Relaxed structures from a DFT study of N2 adsorbed on Si-terminated NiSi2(111)

They can include metastable forms and reference structures, such as a clean host or a free molecule. Learned potentials proposed many of the starting structures, and made any amorphous part.

A slab (N2Ni36Si72), relaxed in rev-vdW-DF2 with the first 54 atoms held:
110
Lattice="11.5344 0 0 -5.7672 9.9891 0 0 0 27.5" pbc="T T F"
Si 0 2.22 6
Si 3.845 2.22 6
Si 7.69 2.22 6
Si -1.922 5.55 6
Si 1.922 5.55 6
Si 5.767 5.55 6
Si -3.845 8.879 6
Si 0 8.879 6
Si 3.845 8.879 6
Ni 1.922 1.11 6.785
Ni 5.767 1.11 6.785
Ni 9.612 1.11 6.785
Ni 0 4.44 6.785
Ni 3.845 4.44 6.785
Ni 7.69 4.44 6.785
Ni -1.922 7.769 6.785
Ni 1.922 7.769 6.785
Ni 5.767 7.769 6.785
Si 0 0 7.57
Si 3.845 0 7.57
Si 7.69 0 7.57
Si -1.922 3.33 7.57
Si 1.922 3.33 7.57
Si 5.767 3.33 7.57
Si -3.845 6.659 7.57
Si 0 6.659 7.57
Si 3.845 6.659 7.57
Si 1.922 1.11 9.139
Si 5.767 1.11 9.139
Si 9.612 1.11 9.139
Si 0 4.44 9.139
Si 3.845 4.44 9.139
Si 7.69 4.44 9.139
Si -1.922 7.769 9.139
Si 1.922 7.769 9.139
Si 5.767 7.769 9.139
Ni 0 0 9.924
Ni 3.845 0 9.924
Ni 7.69 0 9.924
Ni -1.922 3.33 9.924
Ni 1.922 3.33 9.924
Ni 5.767 3.33 9.924
Ni -3.845 6.659 9.924
Ni 0 6.659 9.924
Ni 3.845 6.659 9.924
Si 0 2.22 10.709
Si 3.845 2.22 10.709
Si 7.69 2.22 10.709
Si -1.922 5.55 10.709
Si 1.922 5.55 10.709
Si 5.767 5.55 10.709
Si -3.845 8.879 10.709
Si 0 8.879 10.709
Si 3.845 8.879 10.709
Si -1.889 3.31 12.271
Si 1.956 3.31 12.271
Si 5.801 3.31 12.271
Si -3.811 6.64 12.271
Si 0.034 6.64 12.271
Si 3.878 6.64 12.271
Si -5.733 9.969 12.271
Si -1.889 9.969 12.271
Si 1.956 9.969 12.271
Ni 0.037 2.199 13.064
Ni 3.881 2.199 13.064
Ni 7.726 2.199 13.064
Ni -1.886 5.528 13.064
Ni 1.959 5.528 13.064
Ni 5.804 5.528 13.064
Ni -3.808 8.858 13.064
Ni 0.036 8.858 13.065
Ni 3.881 8.858 13.064
Si 1.962 1.087 13.851
Si 5.806 1.087 13.851
Si 9.651 1.087 13.851
Si 0.039 4.417 13.851
Si 3.884 4.417 13.851
Si 7.728 4.417 13.851
Si -1.884 7.747 13.851
Si 1.961 7.747 13.851
Si 5.806 7.746 13.851
Si 0.055 2.188 15.443
Si 3.9 2.188 15.443
Si 7.744 2.188 15.443
Si -1.867 5.518 15.443
Si 1.977 5.518 15.443
Si 5.822 5.518 15.443
Si -3.79 8.847 15.443
Si 0.055 8.847 15.444
Si 3.899 8.848 15.443
Ni 1.977 1.078 16.157
Ni 5.822 1.078 16.159
Ni 9.667 1.078 16.158
Ni 0.055 4.407 16.158
Ni 3.9 4.408 16.157
Ni 7.744 4.408 16.157
Ni -1.867 7.737 16.159
Ni 1.977 7.737 16.158
Ni 5.822 7.737 16.157
Si -1.87 3.299 16.881
Si 1.979 3.299 16.882
Si 5.822 3.298 16.883
Si -3.79 6.628 16.883
Si 0.055 6.627 16.884
Si 3.9 6.628 16.882
Si -5.713 9.956 16.882
Si -1.868 9.958 16.884
Si 1.978 9.958 16.884
N 0.365 1.862 20.218
N -0.503 2.537 20.269

A slab (N2Ni36Si72), relaxed in rev-vdW-DF2 with the first 54 atoms held:
110
Lattice="11.5344 0 0 -5.7672 9.9891 0 0 0 27.5" pbc="T T F"
Si 0 2.22 6
Si 3.845 2.22 6
Si 7.69 2.22 6
Si -1.922 5.55 6
Si 1.922 5.55 6
Si 5.767 5.55 6
Si -3.845 8.879 6
Si 0 8.879 6
Si 3.845 8.879 6
Ni 1.922 1.11 6.785
Ni 5.767 1.11 6.785
Ni 9.612 1.11 6.785
Ni 0 4.44 6.785
Ni 3.845 4.44 6.785
Ni 7.69 4.44 6.785
Ni -1.922 7.769 6.785
Ni 1.922 7.769 6.785
Ni 5.767 7.769 6.785
Si 0 0 7.57
Si 3.845 0 7.57
Si 7.69 0 7.57
Si -1.922 3.33 7.57
Si 1.922 3.33 7.57
Si 5.767 3.33 7.57
Si -3.845 6.659 7.57
Si 0 6.659 7.57
Si 3.845 6.659 7.57
Si 1.922 1.11 9.139
Si 5.767 1.11 9.139
Si 9.612 1.11 9.139
Si 0 4.44 9.139
Si 3.845 4.44 9.139
Si 7.69 4.44 9.139
Si -1.922 7.769 9.139
Si 1.922 7.769 9.139
Si 5.767 7.769 9.139
Ni 0 0 9.924
Ni 3.845 0 9.924
Ni 7.69 0 9.924
Ni -1.922 3.33 9.924
Ni 1.922 3.33 9.924
Ni 5.767 3.33 9.924
Ni -3.845 6.659 9.924
Ni 0 6.659 9.924
Ni 3.845 6.659 9.924
Si 0 2.22 10.709
Si 3.845 2.22 10.709
Si 7.69 2.22 10.709
Si -1.922 5.55 10.709
Si 1.922 5.55 10.709
Si 5.767 5.55 10.709
Si -3.845 8.879 10.709
Si 0 8.879 10.709
Si 3.845 8.879 10.709
Si -1.89 3.311 12.271
Si 1.954 3.311 12.271
Si 5.799 3.311 12.271
Si -3.813 6.641 12.271
Si 0.032 6.641 12.271
Si 3.877 6.641 12.271
Si -5.735 9.971 12.271
Si -1.891 9.971 12.271
Si 1.954 9.971 12.271
Ni 0.034 2.2 13.065
Ni 3.879 2.2 13.064
Ni 7.724 2.2 13.064
Ni -1.888 5.53 13.064
Ni 1.956 5.53 13.065
Ni 5.801 5.53 13.064
Ni -3.811 8.859 13.065
Ni 0.034 8.86 13.064
Ni 3.879 8.86 13.065
Si 1.959 1.089 13.851
Si 5.804 1.089 13.851
Si 9.649 1.089 13.851
Si 0.037 4.418 13.851
Si 3.881 4.418 13.851
Si 7.726 4.418 13.851
Si -1.886 7.748 13.851
Si 1.959 7.748 13.85
Si 5.804 7.748 13.851
Si 0.053 2.189 15.444
Si 3.897 2.189 15.443
Si 7.743 2.189 15.442
Si -1.869 5.519 15.443
Si 1.975 5.519 15.443
Si 5.82 5.519 15.443
Si -3.792 8.849 15.443
Si 0.052 8.849 15.442
Si 3.897 8.849 15.443
Ni 1.975 1.079 16.159
Ni 5.82 1.079 16.157
Ni 9.665 1.08 16.159
Ni 0.053 4.409 16.159
Ni 3.898 4.409 16.158
Ni 7.742 4.409 16.158
Ni -1.869 7.739 16.157
Ni 1.974 7.739 16.157
Ni 5.82 7.739 16.158
Si -1.871 3.3 16.884
Si 1.976 3.3 16.884
Si 5.82 3.297 16.881
Si -3.791 6.63 16.882
Si 0.052 6.629 16.882
Si 3.896 6.63 16.881
Si -5.715 9.958 16.884
Si -1.87 9.959 16.883
Si 1.975 9.959 16.883
N 5.68 4.938 20.225
N 6.149 5.934 20.216

A slab (N2Ni36Si72), relaxed in rev-vdW-DF2 with the first 54 atoms held:
110
Lattice="11.5344 0 0 -5.7672 9.9891 0 0 0 27.5" pbc="T T F"
Si 0 2.22 6
Si 3.845 2.22 6
Si 7.69 2.22 6
Si -1.922 5.55 6
Si 1.922 5.55 6
Si 5.767 5.55 6
Si -3.845 8.879 6
Si 0 8.879 6
Si 3.845 8.879 6
Ni 1.922 1.11 6.785
Ni 5.767 1.11 6.785
Ni 9.612 1.11 6.785
Ni 0 4.44 6.785
Ni 3.845 4.44 6.785
Ni 7.69 4.44 6.785
Ni -1.922 7.769 6.785
Ni 1.922 7.769 6.785
Ni 5.767 7.769 6.785
Si 0 0 7.57
Si 3.845 0 7.57
Si 7.69 0 7.57
Si -1.922 3.33 7.57
Si 1.922 3.33 7.57
Si 5.767 3.33 7.57
Si -3.845 6.659 7.57
Si 0 6.659 7.57
Si 3.845 6.659 7.57
Si 1.922 1.11 9.139
Si 5.767 1.11 9.139
Si 9.612 1.11 9.139
Si 0 4.44 9.139
Si 3.845 4.44 9.139
Si 7.69 4.44 9.139
Si -1.922 7.769 9.139
Si 1.922 7.769 9.139
Si 5.767 7.769 9.139
Ni 0 0 9.924
Ni 3.845 0 9.924
Ni 7.69 0 9.924
Ni -1.922 3.33 9.924
Ni 1.922 3.33 9.924
Ni 5.767 3.33 9.924
Ni -3.845 6.659 9.924
Ni 0 6.659 9.924
Ni 3.845 6.659 9.924
Si 0 2.22 10.709
Si 3.845 2.22 10.709
Si 7.69 2.22 10.709
Si -1.922 5.55 10.709
Si 1.922 5.55 10.709
Si 5.767 5.55 10.709
Si -3.845 8.879 10.709
Si 0 8.879 10.709
Si 3.845 8.879 10.709
Si -1.888 3.31 12.271
Si 1.956 3.31 12.271
Si 5.801 3.31 12.271
Si -3.811 6.64 12.271
Si 0.034 6.64 12.271
Si 3.879 6.64 12.271
Si -5.733 9.97 12.271
Si -1.889 9.97 12.271
Si 1.956 9.97 12.271
Ni 0.037 2.199 13.065
Ni 3.882 2.199 13.064
Ni 7.727 2.199 13.064
Ni -1.886 5.528 13.064
Ni 1.959 5.528 13.064
Ni 5.804 5.528 13.064
Ni -3.808 8.858 13.064
Ni 0.037 8.858 13.064
Ni 3.881 8.858 13.064
Si 1.962 1.087 13.851
Si 5.807 1.087 13.851
Si 9.651 1.087 13.851
Si 0.039 4.417 13.851
Si 3.884 4.417 13.851
Si 7.729 4.417 13.851
Si -1.883 7.747 13.85
Si 1.961 7.747 13.85
Si 5.806 7.747 13.851
Si 0.055 2.188 15.444
Si 3.9 2.188 15.443
Si 7.745 2.188 15.443
Si -1.867 5.517 15.443
Si 1.977 5.518 15.443
Si 5.822 5.518 15.443
Si -3.79 8.848 15.443
Si 0.055 8.848 15.442
Si 3.9 8.848 15.443
Ni 1.978 1.078 16.159
Ni 5.823 1.077 16.158
Ni 9.668 1.078 16.159
Ni 0.055 4.407 16.159
Ni 3.9 4.408 16.157
Ni 7.745 4.408 16.158
Ni -1.867 7.738 16.157
Ni 1.977 7.738 16.157
Ni 5.823 7.737 16.158
Si -1.868 3.298 16.884
Si 1.978 3.298 16.884
Si 5.823 3.296 16.882
Si -3.788 6.628 16.881
Si 0.055 6.628 16.882
Si 3.898 6.628 16.881
Si -5.712 9.956 16.884
Si -1.867 9.957 16.883
Si 1.978 9.957 16.882
N 5.54 5.125 20.198
N 6.298 5.924 20.234

A slab (N2Ni36Si72), relaxed in rev-vdW-DF2 with the first 54 atoms held:
110
Lattice="11.5344 0 0 -5.7672 9.9891 0 0 0 27.5" pbc="T T F"
Si 0 2.22 6
Si 3.845 2.22 6
Si 7.69 2.22 6
Si -1.922 5.55 6
Si 1.922 5.55 6
Si 5.767 5.55 6
Si -3.845 8.879 6
Si 0 8.879 6
Si 3.845 8.879 6
Ni 1.922 1.11 6.785
Ni 5.767 1.11 6.785
Ni 9.612 1.11 6.785
Ni 0 4.44 6.785
Ni 3.845 4.44 6.785
Ni 7.69 4.44 6.785
Ni -1.922 7.769 6.785
Ni 1.922 7.769 6.785
Ni 5.767 7.769 6.785
Si 0 0 7.57
Si 3.845 0 7.57
Si 7.69 0 7.57
Si -1.922 3.33 7.57
Si 1.922 3.33 7.57
Si 5.767 3.33 7.57
Si -3.845 6.659 7.57
Si 0 6.659 7.57
Si 3.845 6.659 7.57
Si 1.922 1.11 9.139
Si 5.767 1.11 9.139
Si 9.612 1.11 9.139
Si 0 4.44 9.139
Si 3.845 4.44 9.139
Si 7.69 4.44 9.139
Si -1.922 7.769 9.139
Si 1.922 7.769 9.139
Si 5.767 7.769 9.139
Ni 0 0 9.924
Ni 3.845 0 9.924
Ni 7.69 0 9.924
Ni -1.922 3.33 9.924
Ni 1.922 3.33 9.924
Ni 5.767 3.33 9.924
Ni -3.845 6.659 9.924
Ni 0 6.659 9.924
Ni 3.845 6.659 9.924
Si 0 2.22 10.709
Si 3.845 2.22 10.709
Si 7.69 2.22 10.709
Si -1.922 5.55 10.709
Si 1.922 5.55 10.709
Si 5.767 5.55 10.709
Si -3.845 8.879 10.709
Si 0 8.879 10.709
Si 3.845 8.879 10.709
Si -1.888 3.31 12.271
Si 1.956 3.31 12.271
Si 5.801 3.31 12.271
Si -3.811 6.64 12.271
Si 0.034 6.64 12.271
Si 3.879 6.64 12.271
Si -5.733 9.969 12.271
Si -1.889 9.97 12.271
Si 1.956 9.97 12.271
Ni 0.037 2.199 13.065
Ni 3.881 2.199 13.064
Ni 7.726 2.199 13.064
Ni -1.886 5.528 13.064
Ni 1.959 5.528 13.065
Ni 5.804 5.528 13.064
Ni -3.808 8.858 13.064
Ni 0.036 8.858 13.064
Ni 3.881 8.858 13.064
Si 1.962 1.087 13.851
Si 5.806 1.087 13.851
Si 9.651 1.087 13.851
Si 0.039 4.417 13.851
Si 3.884 4.417 13.851
Si 7.729 4.417 13.851
Si -1.883 7.747 13.851
Si 1.961 7.747 13.85
Si 5.806 7.747 13.851
Si 0.055 2.188 15.444
Si 3.899 2.188 15.443
Si 7.745 2.188 15.443
Si -1.867 5.517 15.443
Si 1.978 5.517 15.443
Si 5.822 5.518 15.443
Si -3.79 8.848 15.443
Si 0.055 8.848 15.442
Si 3.9 8.848 15.443
Ni 1.978 1.078 16.159
Ni 5.823 1.077 16.157
Ni 9.667 1.078 16.159
Ni 0.055 4.407 16.159
Ni 3.901 4.408 16.158
Ni 7.745 4.407 16.158
Ni -1.867 7.738 16.157
Ni 1.977 7.738 16.157
Ni 5.823 7.737 16.158
Si -1.868 3.298 16.884
Si 1.978 3.298 16.884
Si 5.823 3.296 16.881
Si -3.788 6.628 16.881
Si 0.055 6.628 16.882
Si 3.898 6.628 16.881
Si -5.712 9.957 16.884
Si -1.867 9.957 16.883
Si 1.977 9.957 16.883
N 5.757 4.882 20.239
N 6.033 5.947 20.197

A slab (N2Ni36Si72), relaxed in rev-vdW-DF2 with the first 54 atoms held:
110
Lattice="11.5344 0 0 -5.7672 9.9891 0 0 0 27.5" pbc="T T F"
Si 0 2.22 6
Si 3.845 2.22 6
Si 7.69 2.22 6
Si -1.922 5.55 6
Si 1.922 5.55 6
Si 5.767 5.55 6
Si -3.845 8.879 6
Si 0 8.879 6
Si 3.845 8.879 6
Ni 1.922 1.11 6.785
Ni 5.767 1.11 6.785
Ni 9.612 1.11 6.785
Ni 0 4.44 6.785
Ni 3.845 4.44 6.785
Ni 7.69 4.44 6.785
Ni -1.922 7.769 6.785
Ni 1.922 7.769 6.785
Ni 5.767 7.769 6.785
Si 0 0 7.57
Si 3.845 0 7.57
Si 7.69 0 7.57
Si -1.922 3.33 7.57
Si 1.922 3.33 7.57
Si 5.767 3.33 7.57
Si -3.845 6.659 7.57
Si 0 6.659 7.57
Si 3.845 6.659 7.57
Si 1.922 1.11 9.139
Si 5.767 1.11 9.139
Si 9.612 1.11 9.139
Si 0 4.44 9.139
Si 3.845 4.44 9.139
Si 7.69 4.44 9.139
Si -1.922 7.769 9.139
Si 1.922 7.769 9.139
Si 5.767 7.769 9.139
Ni 0 0 9.924
Ni 3.845 0 9.924
Ni 7.69 0 9.924
Ni -1.922 3.33 9.924
Ni 1.922 3.33 9.924
Ni 5.767 3.33 9.924
Ni -3.845 6.659 9.924
Ni 0 6.659 9.924
Ni 3.845 6.659 9.924
Si 0 2.22 10.709
Si 3.845 2.22 10.709
Si 7.69 2.22 10.709
Si -1.922 5.55 10.709
Si 1.922 5.55 10.709
Si 5.767 5.55 10.709
Si -3.845 8.879 10.709
Si 0 8.879 10.709
Si 3.845 8.879 10.709
Si -1.888 3.31 12.271
Si 1.956 3.31 12.271
Si 5.801 3.31 12.271
Si -3.811 6.64 12.271
Si 0.034 6.64 12.271
Si 3.879 6.64 12.271
Si -5.733 9.97 12.271
Si -1.888 9.969 12.271
Si 1.957 9.969 12.271
Ni 0.037 2.199 13.065
Ni 3.882 2.199 13.064
Ni 7.726 2.199 13.064
Ni -1.885 5.528 13.064
Ni 1.959 5.528 13.064
Ni 5.804 5.528 13.064
Ni -3.808 8.858 13.064
Ni 0.037 8.858 13.064
Ni 3.882 8.858 13.064
Si 1.962 1.087 13.851
Si 5.806 1.087 13.851
Si 9.651 1.087 13.851
Si 0.039 4.417 13.851
Si 3.884 4.417 13.851
Si 7.729 4.417 13.851
Si -1.883 7.747 13.851
Si 1.962 7.747 13.85
Si 5.807 7.747 13.851
Si 0.055 2.188 15.444
Si 3.9 2.188 15.443
Si 7.745 2.188 15.443
Si -1.867 5.518 15.443
Si 1.977 5.517 15.443
Si 5.823 5.517 15.443
Si -3.79 8.848 15.443
Si 0.055 8.847 15.442
Si 3.9 8.848 15.443
Ni 1.978 1.078 16.159
Ni 5.823 1.077 16.157
Ni 9.668 1.078 16.159
Ni 0.056 4.408 16.159
Ni 3.901 4.408 16.158
Ni 7.745 4.408 16.157
Ni -1.866 7.738 16.157
Ni 1.977 7.738 16.157
Ni 5.823 7.737 16.158
Si -1.868 3.298 16.884
Si 1.978 3.298 16.884
Si 5.823 3.296 16.882
Si -3.788 6.628 16.882
Si 0.056 6.628 16.883
Si 3.898 6.629 16.88
Si -5.712 9.956 16.884
Si -1.867 9.957 16.882
Si 1.978 9.957 16.883
N 6.217 5.332 20.193
N 5.247 5.85 20.249
